Relaxed structures: Fm-3m Al(111) on R3m ZrCl2(0001)

13 cells of Al(111) on 9 of ZrCl2(0001), with [13-4] along [1-210]; the film is strained by +0.2% and +0.2% in the plane and +0.0% along its normal. The learned potential PET-MAD placed the film on the substrate, for up to three pairs of terminations. DFT then relaxed up to 6 Å on each side of the interface, with the rest of the substrate held and the rest of the film rigid, and the same atoms of each slab alone.

The interface (Al78Cl72Zr36), relaxed in r2SCAN+rVV10:
186
Lattice="10.1667 0 0 -5.0833 8.8046 0 0 0 51.2" pbc="T T F"
Cl 1.695 0.977 6.68
Cl 5.084 0.977 6.68
Cl 8.473 0.977 6.68
Cl 0 3.912 6.68
Cl 3.389 3.912 6.68
Cl 6.778 3.912 6.68
Cl -1.694 6.847 6.68
Cl 1.695 6.847 6.68
Cl 5.084 6.847 6.68
Zr -0.001 0 8.397
Zr 3.388 0 8.397
Zr 6.777 0 8.397
Zr -1.695 2.935 8.397
Zr 1.694 2.935 8.397
Zr 5.083 2.935 8.397
Zr -3.389 5.87 8.397
Zr -0.001 5.87 8.397
Zr 3.388 5.87 8.397
Cl 1.695 0.978 10.11
Cl 5.084 0.978 10.11
Cl 8.472 0.978 10.11
Cl 0 3.913 10.11
Cl 3.389 3.913 10.11
Cl 6.778 3.913 10.11
Cl -1.694 6.847 10.11
Cl 1.695 6.847 10.11
Cl 5.084 6.847 10.11
Cl 0 0 13.134
Cl 3.389 0 13.134
Cl 6.778 0 13.134
Cl -1.694 2.935 13.134
Cl 1.694 2.935 13.134
Cl 5.083 2.935 13.134
Cl -3.389 5.87 13.134
Cl 0 5.87 13.134
Cl 3.389 5.87 13.134
Zr 0 1.957 14.848
Zr 3.389 1.957 14.848
Zr 6.778 1.957 14.848
Zr -1.694 4.891 14.848
Zr 1.694 4.891 14.848
Zr 5.083 4.891 14.848
Zr -3.389 7.826 14.848
Zr 0 7.826 14.848
Zr 3.389 7.826 14.848
Cl 0 0 16.562
Cl 3.389 0 16.562
Cl 6.778 0 16.562
Cl -1.694 2.935 16.562
Cl 1.694 2.935 16.562
Cl 5.083 2.935 16.562
Cl -3.389 5.87 16.562
Cl 0 5.87 16.562
Cl 3.389 5.87 16.562
Cl 0 1.957 19.608
Cl 3.389 1.957 19.608
Cl 6.778 1.957 19.608
Cl -1.694 4.891 19.608
Cl 1.694 4.891 19.608
Cl 5.083 4.891 19.608
Cl -3.389 7.826 19.608
Cl 0 7.826 19.608
Cl 3.389 7.826 19.608
Zr 1.694 0.978 21.322
Zr 5.083 0.978 21.322
Zr 8.472 0.978 21.322
Zr 0 3.913 21.322
Zr 3.389 3.913 21.322
Zr 6.778 3.913 21.322
Zr -1.694 6.848 21.322
Zr 1.694 6.848 21.322
Zr 5.083 6.848 21.322
Cl 0 1.957 23.037
Cl 3.389 1.957 23.037
Cl 6.778 1.957 23.037
Cl -1.694 4.891 23.037
Cl 1.694 4.891 23.037
Cl 5.083 4.891 23.037
Cl -3.389 7.826 23.037
Cl 0 7.826 23.037
Cl 3.389 7.826 23.037
Cl 1.696 0.98 26.06
Cl 5.087 0.979 26.06
Cl 8.474 0.98 26.061
Cl 0.002 3.915 26.061
Cl 3.391 3.914 26.06
Cl 6.781 3.915 26.06
Cl -1.692 6.848 26.06
Cl 1.696 6.849 26.061
Cl 5.086 6.848 26.061
Zr 0.002 0.002 27.772
Zr 3.392 0.002 27.771
Zr 6.78 0.002 27.773
Zr -1.692 2.937 27.773
Zr 1.696 2.936 27.773
Zr 5.086 2.936 27.772
Zr -3.386 5.871 27.773
Zr 0.003 5.871 27.773
Zr 3.391 5.87 27.773
Cl 1.696 0.979 29.485
Cl 5.085 0.98 29.485
Cl 8.475 0.978 29.486
Cl 0.002 3.914 29.486
Cl 3.393 3.915 29.485
Cl 6.78 3.914 29.486
Cl 1.697 6.849 29.486
Cl 5.085 6.849 29.485
Cl -1.693 6.851 29.485
Al 8.255 0.066 33.037
Al 0.822 0.746 33.04
Al 3.564 1.424 33.039
Al 6.304 2.103 33.036
Al -1.129 2.78 33.039
Al 1.61 3.452 33.04
Al 4.352 4.131 33.038
Al 7.088 4.816 33.038
Al -0.342 5.489 33.04
Al 2.396 6.158 33.038
Al 5.129 6.841 33.037
Al -2.301 7.524 33.04
Al 0.438 8.196 33.038
Al 2.382 0.286 35.363
Al 5.12 0.963 35.36
Al 7.857 1.639 35.361
Al 0.427 2.317 35.363
Al 3.165 2.995 35.363
Al 5.903 3.672 35.362
Al -1.528 4.349 35.363
Al 1.209 5.026 35.363
Al 3.948 5.703 35.363
Al -3.483 6.381 35.363
Al -0.747 7.058 35.362
Al 1.991 7.734 35.361
Al 4.729 8.412 35.363
Al 6.696 0.512 37.632
Al 9.433 1.19 37.632
Al 2.003 1.867 37.632
Al 4.74 2.544 37.632
Al 7.478 3.221 37.632
Al 0.048 3.899 37.632
Al 2.785 4.576 37.632
Al 5.523 5.253 37.632
Al -1.907 5.931 37.632
Al 0.83 6.608 37.632
Al 3.567 7.285 37.632
Al -3.862 7.962 37.632
Al -1.125 8.64 37.632
Al 8.26 0.061 39.928
Al 0.83 0.738 39.928
Al 3.567 1.415 39.928
Al 6.305 2.093 39.928
Al -1.125 2.77 39.928
Al 1.612 3.447 39.928
Al 4.349 4.125 39.928
Al 7.087 4.802 39.928
Al -0.343 5.479 39.928
Al 2.394 6.156 39.928
Al 5.132 6.834 39.928
Al -2.298 7.511 39.928
Al 0.439 8.188 39.928
Al 2.398 0.282 42.22
Al 5.135 0.959 42.22
Al 7.872 1.637 42.22
Al 0.443 2.314 42.22
Al 3.18 2.991 42.22
Al 5.917 3.668 42.22
Al -1.512 4.346 42.22
Al 1.225 5.023 42.22
Al 3.962 5.7 42.22
Al -3.467 6.378 42.22
Al -0.73 7.055 42.22
Al 2.007 7.732 42.22
Al 4.744 8.409 42.22
Al 6.697 0.502 44.536
Al 9.434 1.179 44.536
Al 2.005 1.856 44.536
Al 4.742 2.534 44.536
Al 7.479 3.211 44.536
Al 0.05 3.888 44.536
Al 2.787 4.565 44.536
Al 5.524 5.243 44.536
Al -1.906 5.92 44.536
Al 0.832 6.597 44.536
Al 3.569 7.274 44.536
Al -3.861 7.952 44.536
Al -1.124 8.629 44.536

The strained slab of Fm-3m Al(111) alone (Al78), relaxed in r2SCAN+rVV10:
78
Lattice="10.1667 0 0 -5.0833 8.8046 0 0 0 25.6" pbc="T T F"
Al 8.252 0.073 7.057
Al 0.822 0.751 7.057
Al 3.559 1.428 7.057
Al 6.297 2.105 7.057
Al -1.133 2.782 7.057
Al 1.604 3.46 7.057
Al 4.342 4.137 7.057
Al 7.079 4.814 7.057
Al -0.351 5.492 7.057
Al 2.386 6.169 7.057
Al 5.123 6.846 7.057
Al -2.306 7.523 7.057
Al 0.431 8.201 7.057
Al 2.379 0.289 9.382
Al 5.116 0.966 9.382
Al 7.853 1.644 9.382
Al 0.424 2.321 9.382
Al 3.161 2.998 9.382
Al 5.898 3.675 9.382
Al -1.531 4.353 9.382
Al 1.206 5.03 9.382
Al 3.943 5.707 9.382
Al -3.486 6.385 9.382
Al -0.749 7.062 9.382
Al 1.988 7.739 9.382
Al 4.725 8.416 9.382
Al 6.688 0.516 11.652
Al 9.425 1.193 11.652
Al 1.996 1.871 11.652
Al 4.733 2.548 11.652
Al 7.47 3.225 11.652
Al 0.04 3.903 11.652
Al 2.778 4.58 11.652
Al 5.515 5.257 11.652
Al -1.915 5.934 11.652
Al 0.823 6.612 11.652
Al 3.56 7.289 11.652
Al -3.87 7.966 11.652
Al -1.132 8.644 11.652
Al 8.252 0.065 13.948
Al 0.823 0.742 13.948
Al 3.56 1.419 13.948
Al 6.297 2.097 13.948
Al -1.133 2.774 13.948
Al 1.605 3.451 13.948
Al 4.342 4.128 13.948
Al 7.079 4.806 13.948
Al -0.351 5.483 13.948
Al 2.387 6.16 13.948
Al 5.124 6.837 13.948
Al -2.306 7.515 13.948
Al 0.432 8.192 13.948
Al 2.39 0.286 16.241
Al 5.127 0.963 16.241
Al 7.864 1.641 16.241
Al 0.435 2.318 16.241
Al 3.172 2.995 16.241
Al 5.909 3.672 16.241
Al -1.52 4.35 16.241
Al 1.217 5.027 16.241
Al 3.954 5.704 16.241
Al -3.475 6.381 16.241
Al -0.738 7.059 16.241
Al 1.999 7.736 16.241
Al 4.736 8.413 16.241
Al 6.689 0.506 18.556
Al 9.427 1.183 18.556
Al 1.997 1.86 18.556
Al 4.734 2.537 18.556
Al 7.471 3.215 18.556
Al 0.042 3.892 18.556
Al 2.779 4.569 18.556
Al 5.516 5.247 18.556
Al -1.913 5.924 18.556
Al 0.824 6.601 18.556
Al 3.561 7.278 18.556
Al -3.868 7.956 18.556
Al -1.131 8.633 18.556
